Relaxed structures: Pm-3m NbRh3(100) on Fm-3m CdF2(111)

5 cells of NbRh3(100) on 6 of CdF2(111), with [010] along [10-1]; the film is strained by +2.4% and −1.5% in the plane and −0.3% along its normal. The learned potential PET-MAD placed the film on the substrate, for up to three pairs of terminations. DFT then relaxed up to 6 Å on each side of the interface, with the rest of the substrate held and the rest of the film rigid, and the same atoms of each slab alone.

The interface (36 Cd, 72 F, 15 Nb and 45 Rh atoms), relaxed in r2SCAN+rVV10:
168
Lattice="3.8031 0 0 0 19.7617 0 0 0 43.2" pbc="T T F"
F 0.002 0.004 7.146
F 1.903 3.297 7.146
F 0.002 6.591 7.146
F 1.903 9.885 7.146
F 0.002 13.178 7.146
F 1.903 16.472 7.146
Cd 1.905 1.1 7.924
Cd 0.004 4.394 7.924
Cd 1.905 7.687 7.924
Cd 0.004 10.981 7.924
Cd 1.905 14.275 7.924
Cd 0.004 17.568 7.924
F 0.002 2.197 8.72
F 1.904 5.491 8.72
F 0.002 8.784 8.72
F 1.904 12.078 8.72
F 0.002 15.372 8.72
F 1.904 18.665 8.72
F 1.903 1.099 10.263
F 0.001 4.393 10.263
F 1.903 7.686 10.263
F 0.001 10.98 10.263
F 1.903 14.273 10.263
F 0.001 17.567 10.263
Cd 0.001 2.196 11.026
Cd 1.902 5.489 11.026
Cd 0.001 8.783 11.026
Cd 1.902 12.077 11.026
Cd 0.001 15.37 11.026
Cd 1.902 18.664 11.026
F 0 0 11.809
F 1.901 3.293 11.809
F 0 6.587 11.809
F 1.901 9.88 11.809
F 0 13.174 11.809
F 1.901 16.468 11.809
F 0 2.196 13.348
F 1.902 5.489 13.348
F 0 8.783 13.348
F 1.902 12.077 13.348
F 0 15.37 13.348
F 1.902 18.664 13.348
Cd 0 0 14.124
Cd 1.902 3.294 14.124
Cd 0 6.587 14.124
Cd 1.902 9.881 14.124
Cd 0 13.174 14.124
Cd 1.902 16.468 14.124
F 1.902 1.098 14.9
F 0 4.391 14.9
F 1.902 7.685 14.9
F 0 10.979 14.9
F 1.902 14.272 14.9
F 0 17.566 14.9
F 0 0 16.453
F 1.902 3.294 16.453
F 0 6.587 16.453
F 1.902 9.881 16.453
F 0 13.174 16.453
F 1.902 16.468 16.453
Cd 1.902 1.098 17.229
Cd 0 4.391 17.229
Cd 1.902 7.685 17.229
Cd 0 10.979 17.229
Cd 1.902 14.272 17.229
Cd 0 17.566 17.229
F 0 2.196 18.006
F 1.902 5.489 18.006
F 0 8.783 18.006
F 1.902 12.077 18.006
F 0 15.37 18.006
F 1.902 18.664 18.006
F 1.869 7.655 19.537
F 1.919 14.198 19.548
F 0.04 17.545 19.518
F 1.891 1.264 19.609
F 3.564 4.269 19.64
F 3.787 10.965 19.567
Cd 1.964 18.706 20.2
Cd 3.767 8.683 20.282
Cd 0.036 15.254 20.305
Cd 1.899 12.061 20.373
Cd 3.747 2.184 20.451
Cd 1.812 5.468 20.532
F 1.956 16.408 20.926
F 3.755 6.54 21.02
F 1.866 9.845 21.003
F 0.091 19.739 21.011
F 0.002 13.087 21.208
F 0.925 3.589 21.88
F 1.968 18.654 22.396
F 2.683 1.684 22.558
F 0.118 15.275 22.619
F 3.735 8.796 22.693
F 1.913 6.1 22.792
F 1.892 12.005 22.84
Cd 2.015 16.599 23.11
Cd 1.788 9.789 23.182
Cd 0.077 19.655 23.394
Cd 0.708 2.564 23.891
Cd 0.019 6.195 23.949
Cd 0.129 13.214 23.864
F 0.137 17.427 24.178
F 2.488 3.932 24.395
F 2.118 15.117 24.617
F 1.932 8.135 24.699
F 2.061 19.071 24.697
F 2.935 10.599 24.884
Nb 2.28 3.608 26.436
Rh 0.341 1.621 26.458
Rh 0.3 17.28 26.486
Rh 0.331 5.578 26.578
Nb 2.219 7.393 26.556
Rh 0.351 9.473 26.561
Nb 2.247 11.581 26.583
Rh 0.341 13.351 26.574
Nb 2.219 15.335 26.606
Nb 2.222 19.445 26.617
Rh 2.235 1.615 28.391
Rh 0.331 3.561 28.398
Rh 2.232 5.505 28.444
Rh 0.323 7.514 28.446
Rh 2.229 9.466 28.395
Rh 0.326 15.408 28.438
Rh 2.217 17.388 28.392
Rh 0.329 19.361 28.379
Rh 0.34 11.429 28.462
Rh 2.232 13.433 28.468
Rh 0.33 1.579 30.345
Nb 2.234 3.547 30.358
Rh 0.33 5.52 30.365
Nb 2.23 7.497 30.376
Rh 0.332 9.472 30.362
Nb 2.232 11.439 30.388
Rh 0.328 13.43 30.379
Nb 2.228 15.424 30.381
Rh 0.325 17.401 30.355
Nb 2.229 19.372 30.355
Rh 2.232 1.573 32.267
Rh 0.329 3.55 32.257
Rh 2.232 5.526 32.267
Rh 0.329 7.503 32.257
Rh 2.232 9.478 32.267
Rh 0.329 11.455 32.257
Rh 2.232 13.43 32.267
Rh 0.329 15.407 32.257
Rh 2.232 17.383 32.267
Rh 0.329 19.36 32.257
Rh 0.33 1.573 34.191
Nb 2.231 3.551 34.236
Rh 0.33 5.526 34.191
Nb 2.231 7.503 34.236
Rh 0.33 9.478 34.191
Nb 2.231 11.456 34.236
Rh 0.33 13.43 34.191
Nb 2.231 15.408 34.236
Rh 0.33 17.383 34.191
Nb 2.231 19.36 34.236
Rh 2.232 1.574 35.992
Rh 0.332 3.548 35.973
Rh 2.232 5.527 35.992
Rh 0.332 7.5 35.973
Rh 2.232 9.479 35.992
Rh 0.332 11.453 35.973
Rh 2.232 13.431 35.992
Rh 0.332 15.405 35.973
Rh 2.232 17.384 35.992
Rh 0.332 19.358 35.973

The strained slab of Pm-3m NbRh3(100) alone (15 Nb and 45 Rh atoms), relaxed in r2SCAN+rVV10:
60
Lattice="3.8031 0 0 0 19.7617 0 0 0 23.04" pbc="T T F"
Rh 0.272 1.565 6.749
Rh 0.272 5.517 6.749
Rh 0.272 9.47 6.749
Rh 0.272 13.422 6.749
Rh 0.272 17.374 6.749
Nb 2.174 3.541 6.889
Nb 2.174 7.493 6.889
Nb 2.174 11.445 6.889
Nb 2.174 15.398 6.889
Nb 2.174 19.35 6.889
Rh 2.174 1.565 8.636
Rh 2.174 5.517 8.636
Rh 2.174 9.469 8.636
Rh 2.174 13.422 8.636
Rh 2.174 17.374 8.636
Rh 0.272 3.541 8.651
Rh 0.272 7.493 8.651
Rh 0.272 11.446 8.651
Rh 0.272 15.398 8.651
Rh 0.272 19.35 8.651
Rh 0.272 1.565 10.596
Nb 2.174 3.541 10.634
Rh 0.272 5.517 10.596
Nb 2.174 7.493 10.634
Rh 0.272 9.47 10.596
Nb 2.174 11.446 10.634
Rh 0.272 13.422 10.596
Nb 2.174 15.398 10.634
Rh 0.272 17.374 10.596
Nb 2.174 19.351 10.634
Rh 2.174 1.564 12.509
Rh 0.271 3.541 12.498
Rh 2.174 5.517 12.509
Rh 0.271 7.493 12.498
Rh 2.174 9.469 12.509
Rh 0.271 11.446 12.498
Rh 2.174 13.421 12.509
Rh 0.271 15.398 12.498
Rh 2.174 17.374 12.509
Rh 0.271 19.351 12.498
Rh 0.272 1.564 14.433
Rh 0.272 5.517 14.433
Rh 0.272 9.469 14.433
Rh 0.272 13.421 14.433
Rh 0.272 17.374 14.433
Nb 2.174 3.542 14.477
Nb 2.174 7.494 14.477
Nb 2.174 11.447 14.477
Nb 2.174 15.399 14.477
Nb 2.174 19.351 14.477
Rh 2.175 1.565 16.233
Rh 0.275 3.539 16.215
Rh 2.175 5.517 16.233
Rh 0.275 7.491 16.215
Rh 2.175 9.47 16.233
Rh 0.275 11.444 16.215
Rh 2.175 13.422 16.233
Rh 0.275 15.396 16.215
Rh 2.175 17.374 16.233
Rh 0.275 19.348 16.215

The interface (36 Cd, 72 F, 15 Nb and 45 Rh atoms), relaxed in r2SCAN+rVV10:
168
Lattice="3.8031 0 0 0 19.7617 0 0 0 43.2" pbc="T T F"
F 0.002 0.004 7.303
F 1.903 3.297 7.303
F 0.002 6.591 7.303
F 1.903 9.885 7.303
F 0.002 13.178 7.303
F 1.903 16.472 7.303
Cd 1.905 1.1 8.081
Cd 0.004 4.394 8.081
Cd 1.905 7.687 8.081
Cd 0.004 10.981 8.081
Cd 1.905 14.275 8.081
Cd 0.004 17.568 8.081
F 0.002 2.197 8.877
F 1.904 5.491 8.877
F 0.002 8.784 8.877
F 1.904 12.078 8.877
F 0.002 15.372 8.877
F 1.904 18.665 8.877
F 1.903 1.099 10.42
F 0.001 4.393 10.42
F 1.903 7.686 10.42
F 0.001 10.98 10.42
F 1.903 14.273 10.42
F 0.001 17.567 10.42
Cd 0.001 2.196 11.183
Cd 1.902 5.489 11.183
Cd 0.001 8.783 11.183
Cd 1.902 12.077 11.183
Cd 0.001 15.37 11.183
Cd 1.902 18.664 11.183
F 0 0 11.966
F 1.901 3.293 11.966
F 0 6.587 11.966
F 1.901 9.88 11.966
F 0 13.174 11.966
F 1.901 16.468 11.966
F 0 2.196 13.505
F 1.902 5.489 13.505
F 0 8.783 13.505
F 1.902 12.077 13.505
F 0 15.37 13.505
F 1.902 18.664 13.505
Cd 0 0 14.281
Cd 1.902 3.294 14.281
Cd 0 6.587 14.281
Cd 1.902 9.881 14.281
Cd 0 13.174 14.281
Cd 1.902 16.468 14.281
F 1.902 1.098 15.057
F 0 4.391 15.057
F 1.902 7.685 15.057
F 0 10.979 15.057
F 1.902 14.272 15.057
F 0 17.566 15.057
F 0 0 16.61
F 1.902 3.294 16.61
F 0 6.587 16.61
F 1.902 9.881 16.61
F 0 13.174 16.61
F 1.902 16.468 16.61
Cd 1.902 1.098 17.386
Cd 0 4.391 17.386
Cd 1.902 7.685 17.386
Cd 0 10.979 17.386
Cd 1.902 14.272 17.386
Cd 0 17.566 17.386
F 0 2.196 18.163
F 1.902 5.489 18.163
F 0 8.783 18.163
F 1.902 12.077 18.163
F 0 15.37 18.163
F 1.902 18.664 18.163
F 1.877 1.088 19.709
F 3.786 4.381 19.701
F 1.898 7.691 19.7
F 3.798 10.984 19.706
F 1.893 14.294 19.716
F 3.792 17.566 19.726
Cd 3.773 2.188 20.48
Cd 1.891 5.484 20.455
Cd 3.797 8.794 20.478
Cd 1.891 12.08 20.472
Cd 3.795 15.387 20.507
Cd 1.875 18.661 20.508
F 3.797 6.587 21.219
F 3.786 13.192 21.241
F 3.763 0.009 21.277
F 1.863 3.284 21.254
F 1.895 9.876 21.267
F 1.895 16.476 21.325
F 3.737 2.22 22.81
F 1.895 5.489 22.754
F 3.791 8.769 22.796
F 1.868 12.074 22.764
F 1.824 18.706 22.832
F 3.796 15.361 22.858
Cd 0.004 6.595 23.511
Cd 3.779 13.148 23.541
Cd 3.698 0.038 23.599
Cd 1.855 3.322 23.57
Cd 1.864 9.874 23.606
Cd 1.871 16.465 23.672
F 3.781 4.455 24.314
F 1.905 7.64 24.292
F 3.746 10.984 24.279
F 3.727 17.617 24.331
F 1.772 1.155 24.403
F 1.909 14.173 24.391
Rh 0.645 1.189 26.419
Rh 0.7 5.115 26.425
Rh 2.564 7.105 26.441
Rh 0.667 9.098 26.446
Rh 2.576 11.077 26.444
Rh 2.554 15.067 26.421
Rh 0.712 17.029 26.421
Rh 2.551 3.166 26.486
Rh 0.641 13.07 26.459
Rh 2.587 18.97 26.463
Nb 0.675 3.17 28.225
Nb 0.647 7.112 28.176
Nb 0.681 11.07 28.18
Nb 0.653 15.053 28.174
Nb 0.671 18.983 28.206
Rh 2.609 1.183 28.263
Rh 2.54 5.173 28.28
Rh 2.559 9.104 28.286
Rh 2.58 13.047 28.281
Rh 2.533 16.974 28.278
Rh 0.67 1.192 30.194
Rh 2.56 3.17 30.192
Rh 0.658 5.146 30.199
Rh 2.567 7.125 30.202
Rh 0.66 9.102 30.199
Rh 2.557 11.077 30.202
Rh 0.662 13.053 30.197
Rh 2.565 15.025 30.201
Rh 0.657 17.002 30.198
Rh 2.565 18.98 30.196
Rh 2.565 1.195 32.104
Nb 0.662 3.172 32.063
Rh 2.565 5.147 32.104
Nb 0.662 7.124 32.063
Rh 2.565 9.099 32.104
Nb 0.662 11.076 32.063
Rh 2.565 13.052 32.104
Nb 0.662 15.029 32.063
Rh 2.565 17.004 32.104
Nb 0.662 18.981 32.063
Rh 2.562 3.172 34.046
Rh 2.562 7.124 34.046
Rh 2.562 11.077 34.046
Rh 2.562 15.029 34.046
Rh 2.562 18.981 34.046
Rh 0.662 1.194 34.05
Rh 0.662 5.146 34.05
Rh 0.662 9.098 34.05
Rh 0.662 13.051 34.05
Rh 0.662 17.003 34.05
Nb 0.665 3.171 35.846
Nb 0.665 7.124 35.846
Nb 0.665 11.076 35.846
Nb 0.665 15.028 35.846
Nb 0.665 18.981 35.846
Rh 2.564 1.195 35.902
Rh 2.564 5.147 35.902
Rh 2.564 9.1 35.902
Rh 2.564 13.052 35.902
Rh 2.564 17.004 35.902

The strained slab of Pm-3m NbRh3(100) alone (15 Nb and 45 Rh atoms), relaxed in r2SCAN+rVV10:
60
Lattice="3.8031 0 0 0 19.7617 0 0 0 23.04" pbc="T T F"
Rh 0.61 1.204 6.77
Rh 2.511 3.18 6.784
Rh 0.61 5.157 6.77
Rh 2.511 7.133 6.784
Rh 0.61 9.109 6.77
Rh 2.511 11.085 6.784
Rh 0.61 13.061 6.77
Rh 2.511 15.037 6.784
Rh 0.61 17.014 6.77
Rh 2.511 18.99 6.784
Nb 0.61 3.18 8.509
Nb 0.61 7.133 8.509
Nb 0.61 11.085 8.509
Nb 0.61 15.037 8.509
Nb 0.61 18.99 8.509
Rh 2.511 1.204 8.612
Rh 2.511 5.157 8.612
Rh 2.511 9.109 8.612
Rh 2.511 13.061 8.612
Rh 2.511 17.014 8.612
Rh 0.61 1.204 10.529
Rh 2.511 3.18 10.531
Rh 0.61 5.157 10.529
Rh 2.511 7.133 10.531
Rh 0.61 9.109 10.529
Rh 2.511 11.085 10.531
Rh 0.61 13.061 10.529
Rh 2.511 15.037 10.531
Rh 0.61 17.014 10.529
Rh 2.511 18.99 10.531
Rh 2.512 1.204 12.437
Nb 0.609 3.181 12.395
Rh 2.512 5.156 12.437
Nb 0.609 7.133 12.395
Rh 2.512 9.108 12.437
Nb 0.609 11.086 12.395
Rh 2.512 13.061 12.437
Nb 0.609 15.038 12.395
Rh 2.512 17.013 12.437
Nb 0.609 18.99 12.395
Rh 0.609 1.203 14.382
Rh 2.51 3.181 14.378
Rh 0.609 5.155 14.382
Rh 2.51 7.133 14.378
Rh 0.609 9.107 14.382
Rh 2.51 11.086 14.378
Rh 0.609 13.06 14.382
Rh 2.51 15.038 14.378
Rh 0.609 17.012 14.382
Rh 2.51 18.991 14.378
Rh 2.512 1.204 16.234
Nb 0.612 3.181 16.178
Rh 2.512 5.156 16.234
Nb 0.612 7.133 16.178
Rh 2.512 9.109 16.234
Nb 0.612 11.085 16.178
Rh 2.512 13.061 16.234
Nb 0.612 15.038 16.178
Rh 2.512 17.013 16.234
Nb 0.612 18.99 16.178
